Relaxed structures: Pm-3m SrTiO3(110) on F-43m GaSb(110)

4 cells of SrTiO3(110) on 3 of GaSb(110), with [001] along [1-1-2]; the film is strained by −4.1% and −4.1% in the plane and +2.8% along its normal. The learned potential PET-MAD placed the film on the substrate, for up to three pairs of terminations. DFT then relaxed up to 6 Å on each side of the interface, with the rest of the substrate held and the rest of the film rigid, and the same atoms of each slab alone.

The interface (33 Ga, 84 O, 33 Sb, 28 Sr and 28 Ti atoms), relaxed in r2SCAN+rVV10:
206
Lattice="4.3202 6.1097 0 -8.6404 6.1097 0 0 0 56" pbc="T T F"
Sb -2.166 1.736 6.506
Sb -6.486 7.846 6.506
Sb -2.166 7.846 6.506
Ga -0.007 0.458 7.285
Ga -4.328 6.568 7.285
Ga -0.007 6.568 7.285
Ga -2.155 3.026 8.843
Ga -6.476 9.136 8.843
Ga -2.156 9.136 8.843
Sb -4.317 4.568 8.971
Sb 0.003 4.568 8.971
Sb -4.317 10.677 8.971
Ga 0.003 0.015 11.114
Sb -2.157 1.552 11.078
Ga -4.317 6.124 11.114
Ga 0.003 6.124 11.114
Sb -6.477 7.662 11.078
Sb -2.157 7.662 11.078
Ga -2.16 3.055 13.26
Ga 2.16 3.055 13.26
Sb -4.32 4.582 13.26
Sb 0 4.582 13.26
Ga -2.16 9.165 13.26
Sb -4.32 10.692 13.26
Ga 0 0 15.42
Sb -2.16 1.527 15.42
Ga -4.32 6.11 15.42
Ga 0 6.11 15.42
Sb -6.48 7.637 15.42
Sb -2.16 7.637 15.42
Ga -2.16 3.055 17.58
Ga 2.16 3.055 17.58
Sb -4.32 4.582 17.58
Sb 0 4.582 17.58
Ga -2.16 9.165 17.58
Sb -4.32 10.692 17.58
Ga 0 0 19.74
Sb -2.16 1.527 19.74
Ga -4.32 6.11 19.74
Ga 0 6.11 19.74
Sb -6.48 7.637 19.74
Sb -2.16 7.637 19.74
Ga -2.16 3.055 21.9
Ga 2.16 3.055 21.9
Sb -4.32 4.582 21.9
Sb 0 4.582 21.9
Ga -2.16 9.165 21.9
Sb -4.32 10.692 21.9
Ga 0.01 0.087 24.011
Sb -2.136 7.6 23.993
Ga -0.01 6.048 24.089
Ga -4.304 6.102 24.064
Sb 2.124 7.627 24.077
Sb -6.445 7.701 24.118
Ga -2.167 9.208 26.029
Sb -4.213 10.791 26.149
Ga 2.181 3.312 26.174
Sb -4.234 4.473 26.177
Sb -0.126 4.56 26.28
Ga -2.118 2.829 26.376
Ga -4.181 6.499 27.782
Sb -6.39 7.779 28.236
Ga -0.347 6.221 28.345
Sb -2.219 8.053 28.342
Ga -8.507 6.114 28.362
Sb 2.148 7.329 28.495
O -1.168 5.493 29.893
O -6.072 8.698 30.059
O -3.828 11.692 30.119
O 0.348 8.837 30.411
O -5.559 6.144 30.915
O -1.352 3.2 31.305
O 0.894 6.212 31.335
Ti 1.608 7.976 31.292
O -3.574 9.303 31.342
Sr -3.552 4.818 31.415
Sr 2.881 4.773 31.446
Ti -4.814 7.86 31.419
Ti -2.586 10.964 31.412
Sr 0.625 1.717 31.476
Ti -0.42 4.843 31.461
Sr -1.488 7.842 31.551
O -5.669 4.018 32.633
O 0.763 3.958 32.701
O -3.654 7.008 32.689
O 2.968 7.028 32.736
O -7.74 5.609 32.801
O -1.419 5.553 32.777
O -5.828 8.418 32.778
O 0.819 8.51 32.965
O 2.971 4.701 34.048
O -1.494 7.862 34.129
Sr -1.459 3.247 34.238
O -3.592 4.777 34.172
Sr 0.713 6.321 34.232
Ti 3.896 6.344 34.227
Ti -0.357 9.367 34.236
O 0.703 1.731 34.263
Ti 1.772 3.261 34.264
Sr -5.783 6.306 34.338
Ti -2.569 6.33 34.275
Sr -3.605 9.379 34.285
O 0.724 4.075 35.592
O -1.467 5.573 35.627
O 2.808 7.047 35.585
O -3.634 7.09 35.612
O -5.773 8.627 35.642
O -1.479 10.15 35.59
O -3.644 11.654 35.649
O 0.659 8.623 35.681
Sr 0.697 1.735 37.079
O -1.463 3.263 37.079
Sr -3.623 4.79 37.079
Ti -0.383 4.79 37.079
Sr 2.857 4.79 37.079
O -5.783 6.317 37.079
O 0.697 6.317 37.079
Ti -4.703 7.845 37.079
Sr -1.463 7.845 37.079
Ti 1.777 7.845 37.079
O -3.623 9.372 37.079
Ti -2.543 10.9 37.079
O 0.697 4.026 38.497
O -1.463 5.554 38.497
O -3.623 7.081 38.497
O 2.858 7.081 38.497
O -5.783 8.609 38.497
O 0.697 8.609 38.497
O -1.463 10.136 38.497
O -3.623 11.664 38.497
O 0.697 1.735 39.915
Sr -1.463 3.263 39.915
Ti 1.778 3.263 39.915
O -3.623 4.79 39.915
O 2.857 4.79 39.915
Sr -5.783 6.317 39.915
Ti -2.543 6.317 39.915
Sr 0.697 6.317 39.915
Ti 3.938 6.318 39.915
O -1.463 7.845 39.915
Sr -3.623 9.372 39.915
Ti -0.383 9.372 39.915
O 0.697 4.026 41.332
O -1.463 5.554 41.332
O -3.623 7.081 41.332
O 2.858 7.081 41.332
O -5.783 8.609 41.332
O 0.697 8.609 41.332
O -1.463 10.136 41.332
O -3.623 11.664 41.332
Sr 0.697 1.735 42.75
O -1.463 3.263 42.75
Sr -3.623 4.79 42.75
Ti -0.383 4.79 42.75
Sr 2.857 4.79 42.75
O -5.783 6.317 42.75
O 0.697 6.317 42.75
Ti -4.703 7.845 42.75
Sr -1.463 7.845 42.75
Ti 1.777 7.845 42.75
O -3.623 9.372 42.75
Ti -2.543 10.9 42.75
O 0.697 4.026 44.168
O -1.463 5.554 44.168
O -3.623 7.081 44.168
O 2.858 7.081 44.168
O -5.783 8.609 44.168
O 0.697 8.609 44.168
O -1.463 10.136 44.168
O -3.623 11.664 44.168
Sr -1.482 3.279 45.54
Sr -5.802 6.333 45.54
Sr 0.678 6.333 45.54
Sr -3.642 9.388 45.54
O 0.723 1.718 45.598
Ti 1.728 3.3 45.6
O -3.597 4.773 45.598
O 2.883 4.773 45.598
Ti -2.593 6.355 45.6
Ti 3.888 6.355 45.6
O -1.437 7.828 45.598
Ti -0.432 9.409 45.6
O -1.371 5.491 46.933
O -5.692 8.545 46.933
O 0.789 8.545 46.933
O -3.532 11.6 46.933
O 0.743 3.995 47.042
O -3.578 7.05 47.042
O 2.903 7.05 47.042
O -1.417 10.105 47.042
Sr 0.637 1.781 48.33
Sr -3.683 4.836 48.33
Sr 2.797 4.836 48.33
Sr -1.523 7.89 48.33
Ti -0.597 4.945 48.505
Ti -4.918 8 48.505
Ti 1.563 8 48.505
Ti -2.758 11.055 48.505
O -1.304 3.154 48.733
O -5.624 6.209 48.733
O 0.856 6.209 48.733
O -3.464 9.264 48.733
O -1.761 5.766 49.51
O -6.081 8.82 49.51
O 0.399 8.82 49.51
O -3.921 11.875 49.51

The strained slab of Pm-3m SrTiO3(110) alone (84 O, 28 Sr and 28 Ti atoms), relaxed in r2SCAN+rVV10:
140
Lattice="4.3202 6.1097 0 -8.6404 6.1097 0 0 0 33.6" pbc="T T F"
O -1.738 5.764 7.215
O -6.058 8.819 7.215
O 0.422 8.819 7.216
O -3.898 11.873 7.215
O -1.283 3.15 7.986
O -5.603 6.206 7.987
O 0.877 6.206 7.987
O -3.443 9.26 7.986
Ti -0.573 4.939 8.21
Ti -4.893 7.995 8.21
Ti 1.588 7.995 8.21
Ti -2.733 11.049 8.21
Sr 0.66 1.777 8.379
Sr -3.661 4.832 8.38
Sr 2.82 4.832 8.38
Sr -1.5 7.886 8.38
O 0.761 3.996 9.663
O -3.559 7.051 9.663
O 2.921 7.051 9.663
O -1.399 10.106 9.663
O -1.35 5.488 9.789
O -5.67 8.544 9.789
O 0.811 8.544 9.79
O -3.51 11.598 9.79
O 0.743 1.718 11.11
Ti 1.745 3.301 11.11
O -3.578 4.773 11.111
O 2.902 4.773 11.11
Ti -2.576 6.356 11.11
Ti 3.905 6.356 11.11
O -1.417 7.828 11.109
Ti -0.416 9.411 11.11
Sr -1.463 3.277 11.167
Sr -5.783 6.332 11.166
Sr 0.697 6.332 11.166
Sr -3.623 9.387 11.167
O 0.702 4.038 12.522
O -3.618 7.093 12.522
O 2.862 7.093 12.522
O -1.458 10.147 12.522
O -1.463 5.569 12.572
O -5.784 8.624 12.572
O 0.697 8.623 12.573
O -3.624 11.678 12.573
Sr 0.698 1.749 13.96
O -1.462 3.277 13.96
Sr -3.623 4.804 13.96
Ti -0.382 4.804 13.96
Sr 2.858 4.804 13.96
O -5.783 6.332 13.96
O 0.698 6.332 13.96
Ti -4.702 7.859 13.96
Sr -1.462 7.859 13.96
Ti 1.778 7.859 13.96
O -3.623 9.386 13.96
Ti -2.542 10.914 13.96
O 0.698 4.04 15.378
O -1.462 5.568 15.378
O -3.623 7.095 15.378
O 2.858 7.095 15.378
O -5.783 8.623 15.378
O 0.698 8.623 15.378
O -1.462 10.15 15.378
O -3.623 11.678 15.378
O 0.698 1.749 16.795
Sr -1.462 3.277 16.795
Ti 1.778 3.277 16.795
O -3.623 4.804 16.795
O 2.858 4.804 16.795
Sr -5.783 6.332 16.795
Ti -2.542 6.332 16.795
Sr 0.698 6.332 16.795
Ti 3.938 6.332 16.795
O -1.462 7.859 16.795
Sr -3.623 9.386 16.795
Ti -0.382 9.386 16.795
O 0.698 4.04 18.213
O -1.462 5.568 18.213
O -3.623 7.095 18.213
O 2.858 7.095 18.213
O -5.783 8.623 18.213
O 0.698 8.623 18.213
O -1.462 10.15 18.213
O -3.623 11.678 18.213
Sr 0.698 1.749 19.631
O -1.462 3.277 19.631
Sr -3.623 4.804 19.631
Ti -0.382 4.804 19.631
Sr 2.858 4.804 19.631
O -5.783 6.332 19.631
O 0.698 6.332 19.631
Ti -4.702 7.859 19.631
Sr -1.462 7.859 19.631
Ti 1.778 7.859 19.631
O -3.623 9.386 19.631
Ti -2.542 10.914 19.631
O 0.698 4.04 21.048
O -1.462 5.568 21.048
O -3.623 7.095 21.048
O 2.858 7.095 21.048
O -5.783 8.623 21.048
O 0.698 8.623 21.048
O -1.462 10.15 21.048
O -3.623 11.678 21.048
Sr -1.482 3.293 22.42
Sr -5.802 6.347 22.42
Sr 0.679 6.347 22.42
Sr -3.642 9.402 22.42
O 0.724 1.732 22.479
Ti 1.728 3.314 22.48
O -3.597 4.787 22.479
O 2.884 4.787 22.479
Ti -2.592 6.369 22.48
Ti 3.888 6.369 22.48
O -1.436 7.842 22.479
Ti -0.432 9.424 22.48
O -1.371 5.505 23.813
O -5.691 8.559 23.813
O 0.789 8.559 23.813
O -3.531 11.614 23.813
O 0.743 4.009 23.923
O -3.577 7.064 23.923
O 2.903 7.064 23.923
O -1.417 10.119 23.923
Sr 0.637 1.795 25.21
Sr -3.683 4.85 25.21
Sr 2.798 4.85 25.21
Sr -1.523 7.904 25.21
Ti -0.597 4.959 25.385
Ti -4.917 8.014 25.385
Ti 1.563 8.014 25.385
Ti -2.757 11.069 25.385
O -1.304 3.168 25.613
O -5.624 6.223 25.613
O 0.857 6.223 25.613
O -3.464 9.278 25.613
O -1.76 5.78 26.39
O -6.081 8.835 26.39
O 0.4 8.835 26.39
O -3.921 11.89 26.39
